Relaxed surfaces of Na3MnO4 (Pmn21)

Miller indices refer to the conventional cell with roughly a = 7.0 Å, b = 6.0 Å, c = 5.5 Å. A slab's termination, or an adsorbate's site, needn't be the most stable one. Unless it was free, the lattice is the bulk crystal's, which may come from another functional.

A (110) slab (6 Mn, 18 Na and 24 O atoms, net moment 12 μB), relaxed in r2SCAN:
48
Lattice="5.4816 0 0 0 9.2587 0 0 0 27.6495" pbc="T T F"
Na 0.055 8.536 7.622
O 2.285 8.884 7.679
Na 2.808 6.717 7.85
O 5.024 6.371 8.052
Na 5.478 2.739 8.443
O 2.163 2.229 8.695
Mn 2.794 0.686 8.892
O 4.496 0.794 8.851
Mn 0.07 5.884 9.582
O 1.759 5.854 9.564
O 4.999 4.322 9.954
Na 2.739 3.93 10.085
O 2.34 0.08 10.419
Na 0.012 9.234 10.715
O 5.043 6.991 10.761
Na 2.741 7.168 11.118
Na 0.005 3.37 12.037
Na 2.756 1.35 12.276
O 2.315 3.589 12.301
O 5.029 1.148 12.611
Na 0.006 6.612 12.971
O 2.256 6.222 13.207
Mn 2.816 4.65 13.521
O 4.501 4.706 13.552
O 1.76 0.545 14.098
Mn 0.076 0.6 14.128
O 4.996 8.287 14.443
Na 2.746 7.897 14.678
O 2.288 4.103 15.039
O 5.055 1.662 15.348
Na 0.016 3.901 15.373
Na 2.745 1.881 15.613
Na 0 7.341 16.531
Na 2.752 5.275 16.934
O 2.302 7.518 16.888
O 5.081 5.171 17.23
Na 5.479 1.32 17.564
O 2.258 0.928 17.695
Mn 2.811 8.625 18.067
O 4.5 8.656 18.085
O 1.756 4.456 18.799
Mn 0.054 4.564 18.758
O 4.903 3.022 18.955
Na 2.737 2.511 19.206
O 2.283 8.139 19.597
Na 0.067 7.793 19.799
O 5.026 5.625 19.971
Na 2.796 5.973 20.027

A (010) slab (4 Mn, 12 Na and 16 O atoms, net moment 8 μB), relaxed in r2SCAN:
32
Lattice="5.4816 0 0 0 7.0095 0 0 0 24.7882" pbc="T T F"
O 5.02 2.094 7.544
O 5.02 4.915 7.544
Na 2.804 1.783 7.567
Na 2.804 5.226 7.567
Mn 0.052 3.505 8.31
O 1.751 3.505 8.341
Na 0.007 0 8.451
O 2.305 0 8.825
O 4.997 3.505 9.93
Na 2.731 3.505 10.354
Mn 2.811 0 10.453
O 4.493 0 10.49
O 2.268 1.394 11.248
O 2.268 5.615 11.248
Na 0.005 1.804 11.319
Na 0.005 5.206 11.319
Na 2.746 1.701 13.469
O 5.009 2.111 13.54
O 5.009 4.899 13.54
Na 2.746 5.309 13.469
Mn 0.07 3.505 14.335
O 1.752 3.505 14.298
Na 5.471 0 14.435
O 2.256 0 14.858
O 5.046 3.505 15.963
Na 2.748 3.505 16.337
O 4.492 0 16.447
Mn 2.793 0 16.478
O 2.279 1.411 17.244
Na 0.063 1.721 17.221
Na 0.063 5.288 17.221
O 2.279 5.599 17.244

A (120) slab (8 Mn, 24 Na and 32 O atoms, net moment 16 μB), relaxed in r2SCAN:
64
Lattice="5.4816 0 0 0 15.2683 0 0 0 26.7841" pbc="T T F"
Na 2.793 4.171 7.497
O 4.99 3.767 7.651
Na 0.047 5.94 7.898
O 2.28 6.277 8.033
O 5.044 1.219 8.845
Na 2.821 0.963 8.946
Mn 0.068 2.821 8.933
O 1.767 2.858 8.904
Mn 2.783 6.934 9.504
O 4.487 7.039 9.516
Na 5.468 9.025 9.629
O 2.154 8.469 9.745
O 5.045 3.52 10.406
O 5.059 12.638 10.435
Na 2.826 12.905 10.394
Na 0.033 14.923 10.477
Na 2.738 3.645 10.778
O 2.316 5.913 10.791
O 2.341 15.052 10.79
Na -0.001 5.67 11.027
O 4.963 10.071 11.534
Na 2.72 9.621 11.61
Mn 0.054 11.661 11.723
O 1.742 11.603 11.751
Mn 2.828 0.433 12.292
O 4.51 0.469 12.338
Na 0.007 2.473 12.369
O 2.271 2.025 12.453
Na 2.749 6.473 12.952
O 5.025 6.164 13.223
Na 5.461 8.498 13.173
O 4.993 12.297 13.198
O 2.252 8.585 13.586
Na 2.72 12.384 13.611
O 2.284 14.719 13.561
Na 0.009 14.41 13.832
O 5.012 3.589 14.331
Na 2.748 3.141 14.415
O 1.769 5.146 14.446
Mn 0.087 5.181 14.493
O 4.483 9.279 15.033
Mn 2.794 9.222 15.061
Na 5.461 11.261 15.174
O 2.223 10.812 15.25
Na 2.74 15.213 15.757
Na 5.479 1.97 16.006
O 5.082 5.831 15.994
O 5.057 14.97 15.993
Na 2.773 5.96 16.307
O 2.318 8.245 16.349
O 2.304 2.094 16.379
Na 0.086 7.978 16.39
O 4.894 12.413 17.039
Na 2.727 11.858 17.155
O 1.746 13.843 17.268
Mn 0.043 13.949 17.28
Na 0.08 4.652 17.838
Mn 2.809 2.793 17.851
O 4.508 2.757 17.88
O 2.304 4.396 17.939
O 5.021 14.606 18.751
Na 2.788 14.943 18.886
O 2.249 1.847 19.134
Na 0.052 1.443 19.288
